Relaxed structures from a DFT study of gaseous SiH2=NH; name: silanimine

They can include metastable forms and fragments. An ion may have rearranged or come apart. Learned potentials proposed many of the starting structures.

The neutral form of the molecule with SMILES [SiH2]=N (3 H, 1 N and 1 Si atoms, singlet), relaxed in ωB97X-D3(BJ):
5
pbc="F F F"
Si -0.438 -0.013 0.013
N 1.076 -0.486 -0.023
H -0.987 1.368 -0.007
H -1.5 -1.033 0.079
H 1.85 0.164 -0.061

The cation of the molecule with SMILES [SiH2]=N (3 H, 1 N and 1 Si atoms, charge +1, doublet), relaxed in ωB97X-D3(BJ):
5
pbc="F F F"
Si -0.443 0.022 0.382
N 0.782 -0.036 -0.669
H -1.179 1.287 0.465
H -0.709 -1.199 1.149
H 1.551 -0.074 -1.326

The anion of the molecule with SMILES [SiH2]=N (3 H, 1 N and 1 Si atoms, charge -1, doublet), relaxed in ωB97X-D3(BJ):
5
pbc="F F F"
Si -0.44 -0.038 -0.373
N 1.089 -0.509 0.109
H -0.958 1.325 0.113
H -1.484 -0.992 0.177
H 1.793 0.214 -0.026

The neutral form of the molecule with SMILES N=[SiH] (2 H, 1 N and 1 Si atoms, doublet), relaxed in ωB97X-D3(BJ):
4
pbc="F F F"
N -0.665 -0.382 0.069
Si 0.508 0.69 0.047
H -1.643 -0.375 0.311
H 1.8 0.067 -0.427

The anion of the molecule with SMILES N=[SiH] (2 H, 1 N and 1 Si atoms, charge -1, singlet), relaxed in ωB97X-D3(BJ):
4
pbc="F F F"
N -0.631 -0.549 0.009
Si 0.43 0.727 0.089
H -1.549 -0.232 0.322
H 1.751 0.054 -0.419

The neutral form of the molecule with SMILES [N]=[SiH2] (2 H, 1 N and 1 Si atoms, doublet), relaxed in ωB97X-D3(BJ):
4
pbc="F F F"
N 1.577 -0.224 0.293
Si -0.011 0.002 -0.002
H -1 -1.091 0.104
H -0.566 1.314 -0.395

The cation of the molecule with SMILES [N]=[SiH2] (2 H, 1 N and 1 Si atoms, charge +1, singlet), relaxed in ωB97X-D3(BJ):
4
pbc="F F F"
N 0.567 0.646 0.073
Si -0.416 -0.473 -0.053
H -1.376 -1.574 -0.181
H 1.226 1.401 0.161

The anion of the molecule with SMILES [N]=[SiH2] (2 H, 1 N and 1 Si atoms, charge -1, singlet), relaxed in ωB97X-D3(BJ):
4
pbc="F F F"
N 1.631 -0.267 0.233
Si 0.08 -0.013 0.012
H -1.076 -0.997 0.124
H -0.634 1.277 -0.369
